Relaxed surfaces of YNi4Zn8 (I4/mmm)

Miller indices refer to the conventional cell with roughly a = 8.5 Å, c = 5.0 Å. A slab's termination, or an adsorbate's site, needn't be the most stable one. Unless it was free, the lattice is the bulk crystal's, which may come from another functional.

A (100) slab (8 Ni, 2 Y and 16 Zn atoms), relaxed in RPBE with the first 13 atoms held:
26
Lattice="5.1088 0 0 0 8.6665 0 0 0 22.5965" pbc="T T F"
Zn 0 0 6.439
Zn 0 4.333 6.933
Zn 2.554 0 7.19
Ni 1.231 2.105 7.334
Ni 3.878 2.105 7.334
Zn 2.554 4.333 7.302
Ni 1.231 6.561 7.334
Ni 3.878 6.561 7.334
Y 0 0 9.363
Zn 2.554 1.933 9.363
Zn 0 2.963 9.363
Zn 0 5.703 9.363
Zn 2.554 6.733 9.363
Zn 2.554 4.333 10.661
Zn 2.554 0 11.241
Ni 1.277 2.173 11.502
Ni 3.832 2.173 11.502
Ni 1.277 6.493 11.502
Ni 3.832 6.493 11.502
Zn 0 4.333 11.704
Zn 0 0 12.389
Zn 2.554 1.327 13.636
Y 2.554 4.333 13.566
Zn 2.554 7.34 13.636
Zn 0 2.442 13.725
Zn 0 6.224 13.725

A (100) slab (8 Ni, 2 Y and 16 Zn atoms), relaxed in RPBE with the first 13 atoms held:
26
Lattice="5.1088 0 0 0 8.6665 0 0 0 22.5965" pbc="T T F"
Zn 0 2.434 6.342
Zn 0 6.232 6.342
Zn 2.554 1.331 6.423
Zn 2.554 7.336 6.423
Y 2.554 4.333 6.468
Zn 0 0 7.7
Zn 0 4.333 8.333
Ni 1.277 2.167 8.567
Ni 3.832 2.167 8.567
Ni 1.277 6.5 8.567
Ni 3.832 6.5 8.567
Zn 2.554 0 8.8
Zn 2.554 4.333 9.363
Zn 2.554 1.951 10.696
Zn 0 2.989 10.672
Zn 0 5.677 10.672
Zn 2.554 6.715 10.696
Y 0 0 10.798
Ni 1.228 2.104 12.727
Ni 3.881 2.104 12.727
Ni 1.228 6.562 12.727
Ni 3.881 6.562 12.727
Zn 2.554 4.333 12.758
Zn 2.554 0 12.898
Zn 0 4.333 13.121
Zn 0 0 13.681

A (100) slab with H added as an adsorbate (1 H, 16 Ni, 4 Y and 32 Zn atoms), relaxed in RPBE with the first 26 atoms held:
53
Lattice="5.1088 8.6665 0 -5.1088 8.6665 0 0 0 22.5965" pbc="T T F"
Zn 0 2.434 6.342
Zn 0 6.232 6.342
Zn 0 11.101 6.342
Zn 0 14.899 6.342
Zn -2.554 7.336 6.423
Zn 2.554 7.336 6.423
Zn -2.554 9.997 6.423
Zn 2.554 9.997 6.423
Y -2.554 4.333 6.468
Y 2.554 4.333 6.468
Zn 0 0 7.7
Zn 0 8.667 7.7
Zn 0 4.333 8.333
Zn 0 13 8.333
Ni -1.277 2.167 8.567
Ni 1.277 2.167 8.567
Ni -3.832 6.5 8.567
Ni -1.277 6.5 8.567
Ni 1.277 6.5 8.567
Ni 3.832 6.5 8.567
Ni -1.277 10.833 8.567
Ni 1.277 10.833 8.567
Zn -2.554 8.667 8.8
Zn 2.554 8.667 8.8
Zn -2.554 4.333 9.363
Zn 2.554 4.333 9.363
Zn 0.013 2.987 10.667
Zn -0.031 5.686 10.679
Zn -2.554 6.722 10.713
Zn 2.554 6.701 10.688
Zn -2.554 10.596 10.689
Zn 2.554 10.618 10.688
Zn -0.013 11.654 10.667
Zn 0.031 14.352 10.679
Y 0.011 8.675 10.779
Y 5.098 8.675 10.779
Ni 1.214 6.527 12.709
Ni -3.883 10.724 12.719
Ni -1.226 10.724 12.719
Ni 1.225 10.732 12.716
Ni 3.883 10.732 12.716
Zn 2.554 12.924 12.742
Zn -2.554 12.967 12.747
Ni -1.214 15.193 12.709
Ni -1.25 6.498 12.818
Ni 1.25 15.165 12.818
Zn -2.554 8.639 12.899
Zn 2.554 8.625 12.904
Zn 0.013 4.288 13.126
Zn -0.013 12.954 13.126
Zn 0.009 8.625 13.67
Zn -0.009 17.291 13.67
H -2.554 6.528 13.805

A (100) slab with H added as an adsorbate (1 H, 16 Ni, 4 Y and 32 Zn atoms), relaxed in RPBE with the first 26 atoms held:
53
Lattice="5.1088 8.6665 0 -5.1088 8.6665 0 0 0 22.5965" pbc="T T F"
Zn 0 0 6.439
Zn 0 8.667 6.439
Zn 0 4.333 6.933
Zn 0 13 6.933
Zn -2.554 8.667 7.19
Zn 2.554 8.667 7.19
Ni -1.231 2.105 7.334
Ni 1.231 2.105 7.334
Zn -2.554 4.333 7.302
Zn 2.554 4.333 7.302
Ni -1.231 6.561 7.334
Ni 1.231 6.561 7.334
Ni -1.231 10.772 7.334
Ni 1.231 10.772 7.334
Ni -1.231 15.228 7.334
Ni 1.231 15.228 7.334
Y 0 0 9.363
Zn 0 2.963 9.363
Zn 0 5.703 9.363
Zn -2.554 6.733 9.363
Zn 2.554 6.733 9.363
Y 0 8.667 9.363
Zn -2.554 10.6 9.363
Zn 2.554 10.6 9.363
Zn 0 11.63 9.363
Zn 0 14.37 9.363
Zn -2.554 4.348 10.637
Zn -2.554 12.985 10.637
Zn 2.554 8.667 11.214
Zn -2.554 8.667 11.252
Ni -1.281 2.184 11.5
Ni -3.825 6.525 11.533
Ni -1.284 6.525 11.533
Ni 1.281 6.482 11.5
Ni -3.825 10.808 11.533
Ni -1.284 10.808 11.533
Ni 1.281 10.851 11.5
Ni -1.281 15.149 11.5
Zn 0 4.333 11.678
Zn 0 13 11.678
Zn 0.04 8.667 12.352
Zn 5.068 8.667 12.352
Y 2.554 4.349 13.539
Y 2.554 12.984 13.539
Zn 2.554 7.348 13.621
Zn 2.554 9.985 13.621
Zn 0.003 2.477 13.701
Zn -0.003 6.189 13.701
Zn -2.554 7.279 13.702
Zn -2.554 10.054 13.702
Zn -0.003 11.144 13.701
Zn 0.003 14.856 13.701
H -2.554 8.667 14.701

A (100) slab with H added as an adsorbate (1 H, 16 Ni, 4 Y and 32 Zn atoms), relaxed in RPBE with the first 26 atoms held:
53
Lattice="5.1088 8.6665 0 -5.1088 8.6665 0 0 0 22.5965" pbc="T T F"
Zn 0 0 6.439
Zn 0 8.667 6.439
Zn 0 4.333 6.933
Zn 0 13 6.933
Zn -2.554 8.667 7.19
Zn 2.554 8.667 7.19
Ni -1.231 2.105 7.334
Ni 1.231 2.105 7.334
Zn -2.554 4.333 7.302
Zn 2.554 4.333 7.302
Ni -1.231 6.561 7.334
Ni 1.231 6.561 7.334
Ni -1.231 10.772 7.334
Ni 1.231 10.772 7.334
Ni -1.231 15.228 7.334
Ni 1.231 15.228 7.334
Y 0 0 9.363
Zn 0 2.963 9.363
Zn 0 5.703 9.363
Zn -2.554 6.733 9.363
Zn 2.554 6.733 9.363
Y 0 8.667 9.363
Zn -2.554 10.6 9.363
Zn 2.554 10.6 9.363
Zn 0 11.63 9.363
Zn 0 14.37 9.363
Zn 2.549 4.334 10.646
Zn -2.559 4.346 10.68
Zn -2.559 8.683 11.244
Zn 2.563 8.682 11.248
Ni -1.272 2.178 11.479
Ni 1.252 2.179 11.511
Ni -3.843 6.523 11.491
Ni -1.281 6.504 11.503
Ni 1.28 6.5 11.498
Ni -1.29 10.859 11.505
Ni 1.288 10.852 11.527
Ni -1.279 15.152 11.499
Zn -0.013 4.341 11.71
Zn 0.019 13.007 11.71
Zn -0.015 8.669 12.37
Zn 5.086 8.704 12.4
Y -2.528 13.032 13.543
Y -2.518 4.293 13.609
Zn -2.549 7.331 13.623
Zn 2.575 7.37 13.631
Zn -2.585 10.014 13.646
Zn 0.07 2.535 13.749
Zn 0.019 6.218 13.705
Zn 2.507 9.963 13.653
Zn -0.023 11.098 13.702
Zn 0.028 14.917 13.708
H 3.575 11.212 14.651

A (100) slab with S added as an adsorbate (16 Ni, 1 S, 4 Y and 32 Zn atoms), relaxed in RPBE with the first 26 atoms held:
53
Lattice="5.1088 8.6665 0 -5.1088 8.6665 0 0 0 22.5965" pbc="T T F"
Zn 0 0 6.439
Zn 0 8.667 6.439
Zn 0 4.333 6.933
Zn 0 13 6.933
Zn -2.554 8.667 7.19
Zn 2.554 8.667 7.19
Ni -1.231 2.105 7.334
Ni 1.231 2.105 7.334
Zn -2.554 4.333 7.302
Zn 2.554 4.333 7.302
Ni -1.231 6.561 7.334
Ni 1.231 6.561 7.334
Ni -1.231 10.772 7.334
Ni 1.231 10.772 7.334
Ni -1.231 15.228 7.334
Ni 1.231 15.228 7.334
Y 0 0 9.363
Zn 0 2.963 9.363
Zn 0 5.703 9.363
Zn -2.554 6.733 9.363
Zn 2.554 6.733 9.363
Y 0 8.667 9.363
Zn -2.554 10.6 9.363
Zn 2.554 10.6 9.363
Zn 0 11.63 9.363
Zn 0 14.37 9.363
Zn -2.523 13 10.759
Zn 2.523 13 10.759
Zn -2.554 8.667 11.207
Zn 2.554 8.667 11.207
Ni -1.274 2.188 11.531
Ni 1.274 2.188 11.531
Ni -1.274 6.478 11.531
Ni 1.274 6.478 11.531
Ni -1.263 10.828 11.494
Ni 1.263 10.828 11.494
Ni -1.263 15.172 11.494
Ni 1.263 15.172 11.494
Zn 0 4.333 11.649
Zn 0 13 11.751
Zn 0 8.682 12.393
Zn 0 17.317 12.393
Zn -2.605 7.344 13.585
Zn 2.605 7.344 13.585
Zn -2.504 9.989 13.585
Zn 2.504 9.989 13.585
Zn 0 2.277 13.722
Y -2.398 4.333 13.726
Y 2.398 4.333 13.726
Zn 0 6.389 13.722
Zn 0 11.156 13.708
Zn 0 14.844 13.708
S 0 4.333 15.119
